Relaxed crystal structures

Sc3GeS2 (P-3m1), relaxed in r2SCAN:
{"group": "P-3m1", "cell": {"a": 3.762, "c": 9.278}, "sites": [["Ge", "1a", 0, 0, 0], ["Sc", "2d", "1/3", "2/3", 0.1668], ["S", "2d", "1/3", "2/3", 0.6603], ["Sc", "1b", 0, 0, 0.5]]}

Sc3SeS2 (P63mc), relaxed in r2SCAN:
{"group": "P6_3mc", "cell": {"a": 3.702, "c": 18.89}, "sites": [["Sc", "2a", 0, 0, 0], ["Se", "2b", "1/3", "2/3", 0.0905], ["Sc", "2b", "1/3", "2/3", 0.679], ["S", "2a", 0, 0, 0.2613], ["Sc", "2b", "1/3", "2/3", 0.8479], ["S", "2b", "1/3", "2/3", 0.424]]}
